Relaxed structures: Pnna SnWO4(010) on P41212 SiO2(101)

3 cells of SnWO4(010) on 2 of SiO2(101), with [001] along [010]; the film is strained by +1.3% and −0.5% in the plane and −0.1% along its normal. The learned potential PET-MAD placed the film on the substrate, for up to three pairs of terminations. DFT then relaxed up to 6 Å on each side of the interface, with the rest of the substrate held and the rest of the film rigid, and the same atoms of each slab alone.

The interface (176 O, 40 Si, 24 Sn and 24 W atoms), relaxed in r2SCAN+rVV10:
264
Lattice="4.9536 0 0 0 16.9154 0 0 0 57.6" pbc="T T F"
O 3.907 5.023 7.092
O 3.907 13.48 7.092
O 3.921 7.579 8.245
O 3.921 16.037 8.245
Si 4.208 5.911 8.307
Si 4.208 14.369 8.307
O 0.823 5.942 8.847
O 0.823 14.4 8.847
O 2.117 0.856 9.057
O 4.556 1.629 9.057
O 2.117 9.314 9.057
O 4.556 10.087 9.057
Si 1.109 2.041 9.164
Si 1.109 10.499 9.164
Si 3.637 0.254 9.293
Si 3.637 8.712 9.293
O 1.571 3.469 9.51
O 1.571 11.927 9.51
O 3.326 5.465 9.669
O 3.326 13.923 9.669
Si 1.78 5.123 9.801
Si 1.78 13.581 9.801
O 3.789 8.297 10.835
O 3.789 16.755 10.835
O 1.321 5.317 11.327
O 1.321 13.775 11.327
Si 3.987 0.318 12.373
O 3.653 1.9 12.375
Si 3.987 8.776 12.373
O 3.653 10.358 12.375
O 0.569 0.077 12.805
Si 0.964 4.868 12.815
O 0.569 8.535 12.805
Si 0.964 13.326 12.815
O 4.385 4.381 12.909
O 4.385 12.838 12.909
O 1.908 3.646 13.281
O 1.908 12.104 13.281
Si 3.441 3.158 13.375
O 3.046 7.95 13.385
Si 3.441 11.616 13.375
O 3.046 16.408 13.385
O 1.174 6.131 13.794
Si 1.513 7.708 13.819
O 1.174 14.589 13.794
Si 1.513 16.166 13.819
O 3.779 2.687 14.88
O 3.779 11.144 14.88
O 1.302 8.242 15.325
O 1.302 16.699 15.325
Si 3.989 3.22 16.386
O 3.651 4.797 16.41
Si 3.989 11.678 16.386
O 3.651 13.255 16.41
O 0.569 2.978 16.82
Si 0.964 7.77 16.83
O 0.569 11.436 16.82
Si 0.964 16.227 16.83
O 4.385 7.282 16.924
O 4.385 15.74 16.924
O 1.908 6.547 17.297
O 1.908 15.005 17.297
O 3.046 2.393 17.4
Si 3.441 6.06 17.39
O 3.046 10.851 17.4
Si 3.441 14.517 17.39
O 1.174 0.575 17.81
Si 1.513 2.152 17.834
O 1.174 9.033 17.81
Si 1.513 10.61 17.834
O 3.779 5.588 18.895
O 3.779 14.046 18.895
O 1.302 2.685 19.34
O 1.302 11.143 19.34
Si 3.989 6.121 20.401
O 3.651 7.698 20.426
Si 3.989 14.579 20.401
O 3.651 16.156 20.426
Si 0.964 2.213 20.845
O 0.569 5.88 20.835
Si 0.964 10.671 20.845
O 0.569 14.337 20.835
O 4.385 1.726 20.939
O 4.385 10.183 20.939
O 1.908 0.991 21.312
O 1.908 9.449 21.312
Si 3.441 0.503 21.405
O 3.046 5.295 21.415
Si 3.441 8.961 21.405
O 3.046 13.752 21.415
O 1.17 3.481 21.832
O 1.195 11.915 21.807
Si 1.51 5.061 21.853
Si 1.505 13.488 21.857
O 3.993 8.441 22.826
O 3.696 0.208 22.957
O 1.281 5.627 23.356
O 1.214 13.839 23.398
Si 4.506 8.786 24.313
Si 4.121 0.543 24.472
O 4.199 10.363 24.528
O 1.117 8.503 24.613
O 0.632 16.824 24.59
O 4.136 2.145 24.862
Si 1.175 5.166 24.895
Si 1.261 13.304 24.934
O 2.101 3.834 25.081
O 2.315 12.092 25.148
O 4.605 4.711 25.223
O 3.63 7.845 25.281
Si 3.601 3.494 25.539
O 4.797 12.732 25.482
O 3.053 16.823 25.478
Si 3.753 11.496 25.595
Si 2.084 7.893 25.802
O 1.655 14.615 25.752
Si 1.567 16.242 25.8
O 1.627 6.314 25.929
O 2.079 8.773 27.128
O 0.975 16.67 27.192
Sn 4.176 15.627 27.748
Sn 3.464 10.095 27.91
Sn 3.56 4.01 28.164
O 4.007 5.893 28.707
O 0.295 3.229 28.823
O 4.854 8.995 28.852
O 4.126 0.42 28.959
O 4.128 11.746 28.965
O 0.363 14.509 29.05
O 2.282 10.111 29.685
O 2.461 4.329 29.862
O 2.035 7.38 29.852
O 2.074 1.724 30.054
O 2.072 13.046 30.147
O 2.505 15.807 30.157
W 3.358 6.353 30.413
W 0.894 9.13 30.441
W 3.403 0.672 30.576
W 0.9 3.403 30.617
W 3.472 12.09 30.632
W 1.058 14.848 30.664
O 4.912 4.844 31.018
O 4.544 7.585 30.972
O 4.56 2.069 31.137
O 4.874 10.468 31.102
O 0.007 16.2 31.211
O 4.54 13.362 31.264
O 2.643 5.858 32.068
O 1.708 8.716 32.106
O 2.7 11.426 32.225
O 2.729 0.272 32.322
O 1.75 3.118 32.26
O 1.739 14.311 32.374
Sn 1.138 1.126 33.447
Sn 3.324 3.942 33.449
Sn 1.138 6.764 33.447
Sn 3.324 9.581 33.449
Sn 1.138 12.402 33.447
Sn 3.324 15.219 33.449
O 2.725 1.958 34.673
O 1.74 4.784 34.674
O 2.725 7.596 34.673
O 1.74 10.422 34.674
O 2.725 13.235 34.673
O 1.74 16.061 34.674
O 4.736 0.454 35.813
O 4.681 3.276 35.81
O 4.736 6.093 35.813
O 4.681 8.915 35.81
O 4.736 11.731 35.813
O 4.681 14.553 35.81
W 3.469 1.58 36.365
W 0.996 4.4 36.367
W 3.469 7.218 36.365
W 0.996 10.038 36.367
W 3.469 12.857 36.365
W 0.996 15.677 36.367
O 2.191 0.469 36.93
O 2.272 3.285 36.926
O 2.191 6.107 36.93
O 2.272 8.924 36.926
O 2.191 11.746 36.93
O 2.272 14.562 36.926
O 4.22 1.964 38.063
O 0.248 4.774 38.065
O 4.22 7.602 38.063
O 0.248 10.412 38.065
O 4.22 13.241 38.063
O 0.248 16.05 38.065
Sn 0.845 1.101 39.278
Sn 3.615 3.917 39.276
Sn 0.845 6.739 39.278
Sn 3.615 9.555 39.276
Sn 0.845 12.378 39.278
Sn 3.615 15.194 39.276
O 4.221 0.256 40.504
O 0.243 3.083 40.505
O 4.221 5.895 40.504
O 0.243 8.721 40.505
O 4.221 11.533 40.504
O 0.243 14.36 40.505
O 2.208 1.766 41.632
O 2.26 4.583 41.636
O 2.208 7.405 41.632
O 2.26 10.222 41.636
O 2.208 13.043 41.632
O 2.26 15.86 41.636
W 3.471 0.641 42.195
W 0.992 3.461 42.197
W 3.471 6.279 42.195
W 0.992 9.099 42.197
W 3.471 11.918 42.195
W 0.992 14.738 42.197
O 4.745 1.755 42.761
O 4.675 4.576 42.764
O 4.745 7.394 42.761
O 4.675 10.215 42.764
O 4.745 13.032 42.761
O 4.675 15.853 42.764
O 2.717 0.265 43.892
O 1.745 3.076 43.893
O 2.717 5.903 43.892
O 1.745 8.715 43.893
O 2.717 11.542 43.892
O 1.745 14.353 43.893
Sn 1.138 1.126 45.107
Sn 3.324 3.942 45.109
Sn 1.138 6.764 45.107
Sn 3.324 9.581 45.109
Sn 1.138 12.402 45.107
Sn 3.324 15.219 45.109
O 2.732 1.991 46.274
O 1.751 4.822 46.345
O 2.732 7.629 46.274
O 1.751 10.46 46.345
O 2.732 13.268 46.274
O 1.751 16.099 46.345
O 4.465 0.16 47.398
O 4.849 3.006 47.427
O 4.465 5.798 47.398
O 4.849 8.645 47.427
O 4.465 11.437 47.398
O 4.849 14.283 47.427
W 3.484 1.528 47.964
W 1.022 4.289 48.007
W 3.484 7.166 47.964
W 1.022 9.928 48.007
W 3.484 12.805 47.964
W 1.022 15.566 48.007
O 2.378 3.286 48.543
O 2.378 8.924 48.543
O 2.378 14.563 48.543
O 1.993 0.611 48.588
O 1.993 6.249 48.588
O 1.993 11.888 48.588
O 4.268 1.712 49.615
O 4.268 7.35 49.615
O 4.268 12.988 49.615
O 0.346 4.679 49.665
O 0.346 10.318 49.665
O 0.346 15.956 49.665
Sn 0.969 0.852 50.521
Sn 0.969 6.49 50.521
Sn 0.969 12.129 50.521

The strained slab of Pnna SnWO4(010) alone (96 O, 24 Sn and 24 W atoms), relaxed in r2SCAN+rVV10:
144
Lattice="4.9536 0 0 0 16.9154 0 0 0 35.84" pbc="T T F"
Sn 3.48 4.197 6.701
Sn 3.48 9.835 6.701
Sn 3.48 15.474 6.702
O 4.121 0.363 7.527
O 4.121 6.003 7.527
O 4.121 11.64 7.527
O 0.198 3.346 7.572
O 0.198 8.984 7.572
O 0.198 14.623 7.572
O 2.105 1.794 8.622
O 2.461 4.464 8.616
O 2.104 7.433 8.621
O 2.462 10.103 8.616
O 2.104 13.071 8.622
O 2.462 15.741 8.616
W 3.439 0.768 9.182
W 0.966 3.528 9.235
W 3.438 6.407 9.182
W 0.966 9.167 9.235
W 3.439 12.045 9.182
W 0.966 14.805 9.236
O 4.576 2.051 9.768
O 4.946 4.902 9.796
O 4.576 7.689 9.767
O 4.947 10.54 9.796
O 4.576 13.328 9.767
O 4.947 16.178 9.797
O 2.698 0.244 10.835
O 2.698 5.882 10.834
O 2.698 11.521 10.834
O 1.734 3.067 10.915
O 1.734 8.706 10.915
O 1.734 14.344 10.915
Sn 1.134 1.134 12.088
Sn 3.32 3.951 12.09
Sn 1.134 6.773 12.088
Sn 3.32 9.59 12.09
Sn 1.134 12.411 12.088
Sn 3.32 15.228 12.09
O 2.721 1.967 13.314
O 1.737 4.792 13.315
O 2.721 7.605 13.314
O 1.737 10.431 13.315
O 2.721 13.243 13.314
O 1.737 16.069 13.315
O 4.732 0.463 14.454
O 4.677 3.285 14.451
O 4.732 6.101 14.454
O 4.677 8.923 14.451
O 4.732 11.74 14.454
O 4.677 14.562 14.451
W 3.465 1.589 15.006
W 0.992 4.409 15.008
W 3.465 7.227 15.006
W 0.992 10.047 15.008
W 3.465 12.866 15.006
W 0.992 15.686 15.008
O 2.188 0.477 15.571
O 2.268 3.294 15.566
O 2.188 6.116 15.571
O 2.268 8.932 15.566
O 2.188 11.754 15.571
O 2.268 14.571 15.566
O 4.216 1.972 16.704
O 0.244 4.782 16.706
O 4.216 7.611 16.704
O 0.244 10.421 16.706
O 4.216 13.249 16.704
O 0.244 16.059 16.706
Sn 0.841 1.109 17.919
Sn 3.611 3.926 17.917
Sn 0.841 6.748 17.919
Sn 3.611 9.564 17.917
Sn 0.841 12.386 17.919
Sn 3.611 15.203 17.917
O 4.217 0.265 19.145
O 0.239 3.091 19.146
O 4.217 5.904 19.145
O 0.239 8.73 19.146
O 4.217 11.542 19.145
O 0.239 14.368 19.146
O 2.204 1.775 20.273
O 2.256 4.592 20.277
O 2.204 7.414 20.273
O 2.256 10.23 20.277
O 2.204 13.052 20.273
O 2.256 15.869 20.277
W 3.467 0.649 20.836
W 0.989 3.469 20.838
W 3.467 6.288 20.836
W 0.989 9.108 20.838
W 3.467 11.926 20.836
W 0.989 14.746 20.838
O 4.741 1.764 21.401
O 4.671 4.585 21.405
O 4.741 7.402 21.401
O 4.671 10.224 21.405
O 4.741 13.041 21.401
O 4.671 15.862 21.405
O 2.713 0.274 22.532
O 1.741 3.085 22.534
O 2.713 5.912 22.532
O 1.741 8.723 22.534
O 2.713 11.551 22.532
O 1.741 14.362 22.534
Sn 1.134 1.134 23.748
Sn 3.32 3.951 23.75
Sn 1.134 6.773 23.748
Sn 3.32 9.59 23.75
Sn 1.134 12.411 23.748
Sn 3.32 15.228 23.75
O 2.728 2 24.915
O 2.728 7.638 24.915
O 2.728 13.277 24.915
O 1.747 4.83 24.986
O 1.747 10.469 24.986
O 1.747 16.107 24.986
O 4.461 0.169 26.039
O 4.461 5.807 26.039
O 4.461 11.446 26.039
O 4.846 3.015 26.067
O 4.846 8.654 26.067
O 4.846 14.292 26.067
W 3.48 1.537 26.604
W 1.018 4.298 26.648
W 3.48 7.175 26.604
W 1.018 9.936 26.648
W 3.48 12.814 26.604
W 1.018 15.575 26.648
O 1.99 0.62 27.229
O 2.375 3.295 27.184
O 1.99 6.258 27.229
O 2.375 8.933 27.184
O 1.99 11.896 27.229
O 2.375 14.572 27.184
O 4.264 1.72 28.256
O 0.342 4.688 28.306
O 4.264 7.359 28.256
O 0.342 10.326 28.306
O 4.264 12.997 28.256
O 0.342 15.965 28.306
Sn 0.965 0.861 29.161
Sn 0.965 6.499 29.161
Sn 0.965 12.138 29.161
